Relaxed crystal structures

Na2Zn (I4/mmm), relaxed in r2SCAN:
{"group": "I4/mmm", "cell": {"a": 3.405, "c": 13.962}, "sites": [["Zn", "2a", 0, 0, 0], ["Na", "4e", 0, 0, 0.3579]]}

Na2CdH4 (Fddd), relaxed in r2SCAN:
{"group": "Fddd", "origin": 2, "cell": {"a": 6.327, "b": 12.379, "c": 10.253}, "sites": [["Cd", "8a", 0.125, 0.125, 0.125], ["Na", "16g", 0.125, 0.125, 0.4392], ["H", "32h", -0.0423, 0.0492, 0.238]]}

Na2CdH4 (Pbam), relaxed in r2SCAN:
{"group": "Pbam", "cell": {"a": 5.709, "b": 9.435, "c": 3.302}, "sites": [["Cd", "2a", 0, 0, 0], ["Na", "4h", 0.0824, 0.3194, 0.5], ["H", "4h", 0.2312, 0.0521, 0.5], ["H", "4g", 0.378, 0.3117, 0]]}

Na2CdH4 (P21/m), relaxed in r2SCAN:
{"group": "P2_1/m", "cell": {"a": 5.637, "b": 5.856, "c": 6.628, "beta": 107.79}, "sites": [["Cd", "2e", 0.2398, 0.25, 0.195], ["Na", "2e", 0.222, 0.75, 0.4325], ["Na", "2e", 0.3184, 0.75, 0.9734], ["H", "2e", 0.0652, 0.25, 0.9151], ["H", "2e", 0.0244, 0.25, 0.3484], ["H", "4f", 0.4574, 0.0081, 0.253]]}

Na2CdH4 (Fd-3m), relaxed in r2SCAN:
{"group": "Fd-3m", "origin": 2, "cell": {"a": 9.076}, "sites": [["Cd", "8a", 0.125, 0.125, 0.125], ["Na", "16d", 0.5, 0.5, 0.5], ["H", "32e", 0.2447, 0.2447, 0.2447]]}

Na2CdH4 (Ama2), relaxed in r2SCAN:
{"group": "Ama2", "cell": {"a": 7.838, "b": 8.867, "c": 5.739}, "sites": [["Cd", "4b", 0.25, 0.1983, 0.5], ["Na", "4a", 0, 0, 0.0249], ["Na", "4b", 0.25, 0.3317, 0.0093], ["H", "8c", 0.0645, 0.2, 0.3073], ["H", "4b", 0.25, 0.0596, 0.7314], ["H", "4b", 0.25, 0.3884, 0.6337]]}

Na2CdH4 (Fddd), relaxed in PBE:
{"group": "Fddd", "origin": 2, "cell": {"a": 6.387, "b": 12.48, "c": 10.376}, "sites": [["Cd", "8a", 0.125, 0.125, 0.125], ["Na", "16g", 0.125, 0.125, 0.4389], ["H", "32h", -0.0432, 0.0495, 0.2371]]}
